Relaxed structures: Fm-3m SrF2(110) on F-43m VFeSb(110)

1 cell of SrF2(110) on 1 of VFeSb(110), with [1-10] along [1-10]; the film is strained by −0.6% and −0.6% in the plane and +0.6% along its normal. The learned potential PET-MAD placed the film on the substrate, for up to three pairs of terminations. DFT then relaxed up to 6 Å on each side of the interface, with the rest of the substrate held and the rest of the film rigid, and the same atoms of each slab alone.

The interface (18 F, 11 Fe, 11 Sb, 9 Sr and 11 V atoms), relaxed in r2SCAN+rVV10:
60
Lattice="4.0576 0 0 0 5.7383 0 0 0 53.76" pbc="T T F"
Sb 4.057 2.68 7.099
Fe 2.029 4.205 7.526
V 4.056 5.588 7.523
V 2.029 2.849 9.224
Fe 4.056 1.352 9.304
Sb 2.027 5.712 9.436
Sb 4.056 2.826 11.324
Fe 2.026 4.268 11.438
V 0.001 5.696 11.42
Sb 2.029 0 13.4
Fe 0 1.435 13.4
V 2.029 2.869 13.4
V 0 0 15.429
Sb 0 2.869 15.429
Fe 2.029 4.304 15.429
Sb 2.029 0 17.458
Fe 0 1.435 17.458
V 2.029 2.869 17.458
V 0 0 19.487
Sb 0 2.869 19.487
Fe 2.029 4.304 19.487
Sb 2.029 0 21.516
Fe 0 1.435 21.516
V 2.029 2.869 21.516
Sb 0 2.857 23.549
Fe 2.029 4.29 23.531
V 4.057 5.73 23.539
Sb 2.027 5.736 25.549
Fe 4.055 1.382 25.556
V 2.031 2.858 25.596
Fe 2.031 4.212 27.463
V 4.054 5.462 27.637
Sb 0.002 2.674 27.672
F 4.054 5.595 29.623
Sr 2.024 1.423 30.208
F 4.053 2.406 30.816
F 2.024 5.727 32.136
Sr 4.052 4.254 32.287
F 2.024 2.922 32.395
Sr 2.023 1.414 34.309
F 4.052 5.701 34.291
F 4.052 2.84 34.351
F 2.023 2.829 36.366
Sr 4.052 4.27 36.366
F 2.023 5.711 36.366
Sr 2.023 1.401 38.419
F 4.052 2.842 38.419
F 4.052 5.699 38.419
F 2.023 2.829 40.472
Sr 4.052 4.27 40.472
F 2.023 5.711 40.471
Sr 2.022 1.401 42.503
F 4.052 2.843 42.536
F 4.052 5.696 42.537
F 2.023 2.833 44.553
Sr 4.05 4.27 44.639
F 2.023 5.707 44.553
Sr 2.024 1.4 46.475
F 4.054 0.042 46.613
F 4.053 2.756 46.607

The strained slab of Fm-3m SrF2(110) alone (18 F and 9 Sr atoms), relaxed in r2SCAN+rVV10:
27
Lattice="4.0576 0 0 0 5.7383 0 0 0 30.24" pbc="T T F"
F 4.051 2.696 6.93
F 4.05 5.719 6.926
Sr 2.021 1.34 7.06
Sr 4.047 4.209 8.897
F 2.019 2.771 8.985
F 2.02 5.646 8.983
Sr 2.02 1.339 11.035
F 4.048 2.778 11.004
F 4.05 5.63 11.003
F 2.02 2.766 13.067
Sr 4.049 4.207 13.067
F 2.02 5.648 13.067
Sr 2.02 1.338 15.12
F 4.049 2.779 15.12
F 4.049 5.635 15.12
F 2.02 2.766 17.173
Sr 4.049 4.207 17.173
F 2.02 5.648 17.173
Sr 2.019 1.337 19.204
F 4.049 2.78 19.237
F 4.049 5.632 19.238
F 2.021 2.769 21.254
Sr 4.048 4.207 21.34
F 2.02 5.644 21.254
Sr 2.021 1.337 23.177
F 4.051 2.692 23.308
F 4.051 5.717 23.314
